Relaxed structures: I-42d CuAlS2(110) on P-43m Cu3TaS4(110)

2 cells of CuAlS2(110) on 2 of Cu3TaS4(110), with [1-10] along [1-10]; the film is strained by +4.3% and +3.2% in the plane and −2.9% along its normal. The learned potential PET-MAD placed the film on the substrate, for up to three pairs of terminations. DFT then relaxed up to 6 Å on each side of the interface, with the rest of the substrate held and the rest of the film rigid, and the same atoms of each slab alone.

The interface (20 Al, 50 Cu, 80 S and 10 Ta atoms), relaxed in r2SCAN+rVV10:
160
Lattice="0 7.7047 0 -10.8961 0 0 0 0 51.2" pbc="T T F"
S -6.725 4.212 6.821
S -1.277 4.212 6.821
Cu -7.927 6 7.271
Cu -2.478 6 7.271
Ta -8.155 3.852 8.636
Ta -2.707 3.852 8.636
S -9.53 2.035 8.68
S -4.082 2.035 8.68
Cu -10.88 3.923 8.734
Cu -5.432 3.923 8.734
S -9.494 5.798 8.821
S -4.046 5.798 8.821
Cu -8.243 1.918 10.596
Cu -2.795 1.918 10.596
S -6.86 3.804 10.552
S -1.412 3.804 10.552
Cu -8.118 5.724 10.672
Cu -2.67 5.724 10.672
S -6.843 7.703 10.671
S -1.395 7.703 10.671
Ta -8.172 0 12.55
Cu -5.448 0 12.55
Ta -2.724 0 12.55
Cu 0 0 12.55
S -9.505 1.885 12.55
S -4.057 1.885 12.55
S -9.505 5.819 12.55
S -4.057 5.819 12.55
S -6.839 0 14.436
S -1.391 0 14.436
Cu -8.172 1.926 14.477
Cu -2.724 1.926 14.477
S -6.839 3.852 14.517
S -1.391 3.852 14.517
Cu -8.172 5.779 14.477
Cu -2.724 5.779 14.477
S -9.505 1.967 16.403
S -4.057 1.967 16.403
Ta -8.172 3.852 16.403
Cu -5.448 3.852 16.403
Ta -2.724 3.852 16.403
Cu 0 3.852 16.403
S -9.505 5.738 16.403
S -4.057 5.738 16.403
Cu -8.172 1.926 18.329
Cu -2.724 1.926 18.329
S -6.839 3.852 18.288
S -1.391 3.852 18.288
Cu -8.172 5.779 18.329
Cu -2.724 5.779 18.329
S -6.839 0 18.37
S -1.391 0 18.37
Ta -8.172 0 20.255
Cu -5.448 0 20.255
Ta -2.724 0 20.255
Cu 0 0 20.255
S -9.505 1.885 20.255
S -4.057 1.885 20.255
S -9.505 5.819 20.255
S -4.057 5.819 20.255
S -6.84 0.008 22.139
Cu -2.684 5.736 22.147
S -1.391 7.702 22.137
Cu -2.749 1.935 22.183
Cu -8.201 1.952 22.177
S -6.846 3.845 22.243
S -1.375 3.832 22.208
Cu -8.138 5.756 22.18
Cu -10.856 3.905 24.044
Cu -5.397 3.888 24.026
S -4.035 5.738 24.026
S -9.496 2.029 24.07
S -4.037 2.014 24.096
Ta -2.672 3.848 24.134
S -9.471 5.742 24.078
Ta -8.135 3.838 24.162
S -1.32 4.123 25.989
S -6.753 4.173 26.031
Cu -8.502 5.641 26.127
Cu -3.066 5.575 26.086
S -9.546 2.225 27.608
S -4.175 2.282 27.806
Cu -0.014 4 27.898
Al -5.434 4.162 27.95
S -4.242 6.065 27.859
S -9.65 6.122 27.952
Cu -5.191 0.337 28.28
Al -10.481 0.496 28.462
Cu -8.406 2.078 29.549
S -1.537 0.314 29.556
Al -2.821 2.25 29.6
S -6.956 4.077 29.643
Cu -2.812 6.023 29.645
S -6.952 0.228 29.695
S -1.483 4.121 29.666
Al -8.181 5.986 29.693
Cu -0.074 0.278 31.364
S -4.18 2.175 31.445
Al -5.503 0.292 31.469
S -9.666 2.255 31.503
Cu -5.493 4.121 31.456
Al -0.084 4.143 31.457
S -9.648 6.026 31.451
S -4.207 6.097 31.506
S -6.914 0.328 33.261
S -1.474 0.25 33.305
Al -8.235 2.214 33.282
Cu -2.768 2.218 33.274
S -6.922 4.103 33.305
S -1.466 4.18 33.261
Cu -8.216 6.071 33.274
Al -2.787 6.066 33.282
Cu -5.492 0.295 35.095
Al -0.062 0.287 35.091
S -9.647 2.177 35.069
S -4.189 2.254 35.113
Al -5.51 4.14 35.091
Cu -0.044 4.148 35.095
S -4.199 6.029 35.069
S -9.636 6.107 35.113
S -6.922 0.25 36.928
S -1.466 0.328 36.884
Cu -8.216 2.218 36.898
Al -2.787 2.214 36.906
S -1.474 4.103 36.928
S -6.914 4.18 36.884
Al -8.235 6.066 36.906
Cu -2.768 6.071 36.898
Al -5.51 0.287 38.715
Cu -0.044 0.295 38.719
S -4.199 2.177 38.693
S -9.636 2.254 38.737
Cu -5.492 4.148 38.719
Al -0.062 4.14 38.715
S -9.647 6.029 38.693
S -4.189 6.107 38.737
S -6.961 0.33 40.483
S -1.468 0.258 40.526
Al -8.258 2.238 40.549
S -6.916 4.111 40.526
S -1.513 4.182 40.483
Al -2.811 6.091 40.549
Cu -2.775 2.204 40.638
Cu -8.223 6.056 40.638
Al -0.051 0.252 42.347
S -9.704 2.191 42.31
Al -5.499 4.104 42.347
S -4.255 6.043 42.31
S -4.291 2.164 42.396
S -9.739 6.017 42.396
Cu -5.801 0.139 42.477
Cu -0.353 3.992 42.477
Al -2.339 2.354 43.493
Al -7.787 6.207 43.493
Cu -7.849 2.174 43.61
Cu -2.401 6.027 43.61
S -1.463 0.369 44.085
S -6.911 4.221 44.085
S -6.976 0.283 44.406
S -1.528 4.136 44.406

The strained slab of I-42d CuAlS2(110) alone (20 Al, 20 Cu and 40 S atoms), relaxed in r2SCAN+rVV10:
80
Lattice="0 7.7047 0 -10.8961 0 0 0 0 30.24" pbc="T T F"
S -9.658 2.205 6.708
S -4.21 6.057 6.708
S -4.175 2.275 7.002
S -9.623 6.128 7.002
Cu -5.128 0.232 7.469
Cu -10.576 4.085 7.469
Al -10.51 0.413 7.583
Al -5.062 4.266 7.583
Cu -8.465 2.072 8.632
Cu -3.017 5.924 8.632
S -1.55 0.238 8.717
S -6.998 4.091 8.717
S -6.96 0.251 8.805
Al -2.776 2.175 8.754
S -1.512 4.103 8.805
Al -8.224 6.027 8.755
Cu -0.059 0.261 10.503
Cu -5.507 4.114 10.503
Al -5.521 0.298 10.577
S -9.663 2.249 10.628
S -4.177 2.169 10.582
Al -0.073 4.15 10.577
S -9.625 6.022 10.582
S -4.215 6.101 10.628
S -1.462 0.243 12.426
S -6.902 0.32 12.382
Al -8.223 2.207 12.403
Cu -2.756 2.211 12.396
S -6.91 4.095 12.426
S -1.454 4.173 12.382
Cu -8.204 6.063 12.396
Al -2.775 6.059 12.403
Cu -5.481 0.288 14.216
Al -0.05 0.28 14.212
S -9.636 2.169 14.191
S -4.177 2.247 14.234
Al -5.498 4.132 14.212
Cu -0.033 4.141 14.216
S -4.187 6.022 14.191
S -9.625 6.099 14.234
S -6.91 0.243 16.049
S -1.454 0.32 16.005
Cu -8.204 2.211 16.019
Al -2.775 2.207 16.027
S -1.462 4.095 16.049
S -6.902 4.173 16.005
Al -8.223 6.059 16.027
Cu -2.756 6.063 16.019
Al -5.498 0.28 17.836
Cu -0.033 0.288 17.84
S -4.187 2.169 17.814
Cu -5.481 4.141 17.84
Al -0.05 4.132 17.836
S -9.636 6.022 17.814
S -9.625 2.247 17.858
S -4.177 6.099 17.858
S -6.949 0.322 19.604
S -1.456 0.251 19.647
S -6.904 4.103 19.647
S -1.501 4.175 19.604
Al -8.247 2.231 19.67
Al -2.799 6.083 19.67
Cu -2.764 2.197 19.76
Cu -8.212 6.049 19.76
S -9.692 2.184 21.431
S -4.244 6.036 21.431
Al -0.039 0.245 21.468
S -4.28 2.157 21.517
Al -5.487 4.097 21.468
S -9.728 6.01 21.517
Cu -5.79 0.132 21.599
Cu -0.342 3.985 21.599
Al -2.328 2.347 22.614
Al -7.776 6.199 22.614
Cu -7.838 2.167 22.732
Cu -2.39 6.019 22.732
S -1.451 0.361 23.206
S -6.899 4.214 23.206
S -6.965 0.276 23.528
S -1.517 4.128 23.528
